Relaxed structures from a DFT study of SiCl2 adsorbed on bare W(110)

They can include metastable forms and reference structures, such as a clean host or a free molecule. Learned potentials proposed many of the starting structures, and made any amorphous part.

A slab (Cl2SiW64), relaxed in r2SCAN+rVV10 with the first 32 atoms held:
67
Lattice="10.9511 0 0 -3.6504 10.3248 0 0 0 28" pbc="T T F"
W 0.913 1.291 5
W 3.65 1.291 5
W 6.388 1.291 5
W 9.126 1.291 5
W 0 3.872 5
W 2.738 3.872 5
W 5.476 3.872 5
W 8.213 3.872 5
W -0.913 6.453 5
W 1.825 6.453 5
W 4.563 6.453 5
W 7.301 6.453 5
W -1.825 9.034 5
W 0.913 9.034 5
W 3.65 9.034 5
W 6.388 9.034 5
W 0 0 7.235
W 2.738 0 7.235
W 5.476 0 7.235
W 8.213 0 7.235
W -0.913 2.581 7.235
W 1.825 2.581 7.235
W 4.563 2.581 7.235
W 7.301 2.581 7.235
W -1.825 5.162 7.235
W 0.913 5.162 7.235
W 3.65 5.162 7.235
W 6.388 5.162 7.235
W -2.738 7.744 7.235
W 0 7.744 7.235
W 2.738 7.744 7.235
W 5.476 7.744 7.235
W -1.841 9.013 9.443
W 0.914 1.286 9.486
W 3.654 1.283 9.474
W 6.38 1.297 9.493
W 9.125 1.292 9.473
W 0.018 3.864 9.479
W 2.752 3.866 9.501
W 5.489 3.893 9.468
W 8.222 3.876 9.478
W -0.906 6.442 9.475
W 1.828 6.45 9.472
W 4.564 6.458 9.485
W 7.312 6.456 9.463
W 0.907 9.031 9.482
W 3.633 9.043 9.477
W 6.378 9.036 9.477
W 8.192 0.004 11.646
W 10.934 0.002 11.643
W 7.371 2.545 11.638
W -0.884 2.574 11.642
W 0.931 5.133 11.643
W 9.121 5.148 11.636
W -2.737 7.74 11.609
W 0.013 7.723 11.634
W 2.735 7.769 11.638
W 5.472 7.764 11.624
W -0.964 10.25 11.632
W 5.457 0.031 11.729
W 1.841 2.545 11.709
W 4.62 2.631 11.707
W 3.594 5.224 11.67
W 6.425 5.161 11.651
Si 3.656 1.191 13.449
Cl 4.967 4.396 13.561
Cl 3.665 1.356 15.494

A slab (Cl2SiW64), relaxed in rev-vdW-DF2 with the first 32 atoms held:
67
Lattice="10.9873 0 0 -3.6624 10.3589 0 0 0 28.0924" pbc="T T F"
W 0.916 1.295 5.016
W 3.662 1.295 5.016
W 6.409 1.295 5.016
W 9.156 1.295 5.016
W 0 3.885 5.016
W 2.747 3.885 5.016
W 5.494 3.885 5.016
W 8.24 3.885 5.016
W -0.916 6.474 5.016
W 1.831 6.474 5.016
W 4.578 6.474 5.016
W 7.325 6.474 5.016
W -1.831 9.064 5.016
W 0.916 9.064 5.016
W 3.662 9.064 5.016
W 6.409 9.064 5.016
W 0 0 7.259
W 2.747 0 7.259
W 5.494 0 7.259
W 8.24 0 7.259
W -0.916 2.59 7.259
W 1.831 2.59 7.259
W 4.578 2.59 7.259
W 7.325 2.59 7.259
W -1.831 5.179 7.259
W 0.916 5.179 7.259
W 3.662 5.179 7.259
W 6.409 5.179 7.259
W -2.747 7.77 7.259
W 0 7.77 7.259
W 2.747 7.77 7.259
W 5.494 7.77 7.259
W 0.912 1.299 9.511
W 3.659 1.279 9.484
W 6.407 1.297 9.507
W 9.155 1.299 9.505
W -0.003 3.886 9.502
W 2.752 3.878 9.51
W 5.484 3.897 9.511
W 8.231 3.889 9.511
W -0.911 6.474 9.502
W 1.84 6.469 9.504
W 4.59 6.469 9.512
W 7.329 6.478 9.502
W -1.833 9.061 9.511
W 0.92 9.059 9.503
W 3.662 9.065 9.501
W 6.407 9.068 9.507
W 0.002 0.006 11.682
W 8.244 0.01 11.675
W 4.572 2.541 11.698
W 1.808 2.579 11.661
W 7.332 2.57 11.669
W 10.059 2.588 11.679
W -1.805 5.184 11.659
W 0.9 5.173 11.658
W 3.644 5.207 11.733
W 6.439 5.214 11.748
W -2.732 7.784 11.659
W 0.01 7.771 11.672
W 2.745 7.79 11.663
W 5.502 7.805 11.656
W 1.838 10.34 11.672
W -0.914 10.357 11.666
Si 4.939 3.887 13.687
Cl 6.656 5.115 14.341
Cl 3.376 5.374 14.34

A slab (Cl2SiW64), relaxed in vdW-DF2 with the first 32 atoms held:
67
Lattice="11.2424 0 0 -3.7475 10.5994 0 0 0 28.7448" pbc="T T F"
W 0.937 1.325 5.133
W 3.747 1.325 5.133
W 6.558 1.325 5.133
W 9.369 1.325 5.133
W 0 3.975 5.133
W 2.811 3.975 5.133
W 5.622 3.975 5.133
W 8.431 3.975 5.133
W -0.937 6.625 5.133
W 1.873 6.625 5.133
W 4.684 6.625 5.133
W 7.495 6.625 5.133
W -1.874 9.274 5.133
W 0.937 9.274 5.133
W 3.747 9.274 5.133
W 6.558 9.274 5.133
W 0 0 7.428
W 2.811 0 7.428
W 5.622 0 7.428
W 8.431 0 7.428
W -0.937 2.65 7.428
W 1.873 2.65 7.428
W 4.684 2.65 7.428
W 7.495 2.65 7.428
W -1.874 5.299 7.428
W 0.937 5.299 7.428
W 3.747 5.299 7.428
W 6.558 5.299 7.428
W -2.811 7.95 7.428
W 0 7.95 7.428
W 2.811 7.95 7.428
W 5.622 7.95 7.428
W 0.934 1.329 9.735
W 3.745 1.311 9.71
W 6.554 1.328 9.732
W 9.369 1.327 9.728
W -0.002 3.976 9.724
W 2.818 3.969 9.738
W 5.613 3.988 9.742
W 8.423 3.979 9.733
W -0.934 6.624 9.726
W 1.882 6.619 9.726
W 4.695 6.617 9.74
W 7.498 6.626 9.729
W -1.876 9.272 9.736
W 0.94 9.27 9.727
W 3.747 9.275 9.725
W 6.556 9.277 9.732
W 1.848 2.635 11.933
W 7.51 2.623 11.936
W -1.851 5.305 11.93
W 0.922 5.294 11.929
W -2.796 7.963 11.937
W 0.009 7.953 11.947
W 2.811 7.97 11.935
W 5.63 7.982 11.933
W -0.935 10.596 11.941
W 1.879 10.583 11.947
W 0.001 0.004 11.957
W 8.436 0.007 11.95
W 4.686 2.603 11.99
W 10.295 2.647 11.953
W 3.727 5.33 12.006
W 6.586 5.331 12.026
Si 4.997 3.961 14.041
Cl 6.78 5.13 14.757
Cl 3.435 5.417 14.807

A slab (Cl2SiW64), relaxed in rev-vdW-DF2 with the first 32 atoms held:
67
Lattice="10.9873 0 0 -3.6624 10.3589 0 0 0 28.0924" pbc="T T F"
W 0.916 1.295 5.016
W 3.662 1.295 5.016
W 6.409 1.295 5.016
W 9.156 1.295 5.016
W 0 3.885 5.016
W 2.747 3.885 5.016
W 5.494 3.885 5.016
W 8.24 3.885 5.016
W -0.916 6.474 5.016
W 1.831 6.474 5.016
W 4.578 6.474 5.016
W 7.325 6.474 5.016
W -1.831 9.064 5.016
W 0.916 9.064 5.016
W 3.662 9.064 5.016
W 6.409 9.064 5.016
W 0 0 7.259
W 2.747 0 7.259
W 5.494 0 7.259
W 8.24 0 7.259
W -0.916 2.59 7.259
W 1.831 2.59 7.259
W 4.578 2.59 7.259
W 7.325 2.59 7.259
W -1.831 5.179 7.259
W 0.916 5.179 7.259
W 3.662 5.179 7.259
W 6.409 5.179 7.259
W -2.747 7.77 7.259
W 0 7.77 7.259
W 2.747 7.77 7.259
W 5.494 7.77 7.259
W 0.917 1.291 9.512
W 3.667 1.288 9.501
W 6.402 1.301 9.518
W 9.155 1.296 9.501
W 0.018 3.876 9.508
W 2.762 3.879 9.527
W 5.507 3.907 9.49
W 8.249 3.889 9.505
W -0.908 6.464 9.503
W 1.834 6.471 9.5
W 4.579 6.479 9.512
W 7.337 6.477 9.492
W -1.849 9.042 9.468
W 0.911 9.061 9.51
W 3.644 9.074 9.506
W 6.398 9.065 9.505
W 8.241 7.764 11.643
W 8.221 0.003 11.679
W 10.969 0.001 11.675
W -0.885 2.582 11.676
W 1.847 2.554 11.737
W 4.643 2.645 11.732
W 7.396 2.555 11.667
W 0.933 5.149 11.677
W 3.6 5.246 11.698
W 6.448 5.175 11.682
W 9.151 5.165 11.669
W 0.012 7.748 11.665
W 2.743 7.796 11.672
W 5.492 7.79 11.656
W -0.969 10.281 11.664
W 5.479 0.03 11.757
Si 3.673 1.199 13.487
Cl 4.967 4.423 13.603
Cl 3.684 1.379 15.549

A slab (Cl2SiW64), relaxed in vdW-DF2 with the first 32 atoms held:
67
Lattice="11.2424 0 0 -3.7475 10.5994 0 0 0 28.7448" pbc="T T F"
W 0.937 1.325 5.133
W 3.747 1.325 5.133
W 6.558 1.325 5.133
W 9.369 1.325 5.133
W 0 3.975 5.133
W 2.811 3.975 5.133
W 5.622 3.975 5.133
W 8.431 3.975 5.133
W -0.937 6.625 5.133
W 1.873 6.625 5.133
W 4.684 6.625 5.133
W 7.495 6.625 5.133
W -1.874 9.274 5.133
W 0.937 9.274 5.133
W 3.747 9.274 5.133
W 6.558 9.274 5.133
W 0 0 7.428
W 2.811 0 7.428
W 5.622 0 7.428
W 8.431 0 7.428
W -0.937 2.65 7.428
W 1.873 2.65 7.428
W 4.684 2.65 7.428
W 7.495 2.65 7.428
W -1.874 5.299 7.428
W 0.937 5.299 7.428
W 3.747 5.299 7.428
W 6.558 5.299 7.428
W -2.811 7.95 7.428
W 0 7.95 7.428
W 2.811 7.95 7.428
W 5.622 7.95 7.428
W 0.941 1.318 9.738
W 3.754 1.32 9.734
W 6.551 1.332 9.742
W 9.368 1.326 9.723
W 0.02 3.964 9.733
W 5.636 4.002 9.717
W 8.441 3.979 9.728
W -0.928 6.612 9.726
W 1.878 6.62 9.722
W 4.684 6.629 9.738
W 7.506 6.625 9.719
W -1.893 9.251 9.689
W 0.929 9.273 9.735
W 3.726 9.286 9.73
W 6.546 9.275 9.728
W 2.827 3.971 9.754
W 11.223 -0.001 11.949
W 7.562 2.616 11.939
W 9.362 5.287 11.943
W -2.808 7.949 11.918
W 0.012 7.924 11.936
W 2.806 7.98 11.944
W 5.623 7.98 11.926
W 5.609 0.03 12.034
W 8.407 0.007 11.953
W -0.905 2.641 11.95
W 1.883 2.613 12.012
W 4.75 2.695 12.011
W 0.958 5.264 11.951
W 6.609 5.296 11.959
W 3.677 5.373 11.977
W -0.998 10.512 11.953
Si 3.758 1.223 13.787
Cl 5.068 4.613 13.994
Cl 3.753 1.376 15.884
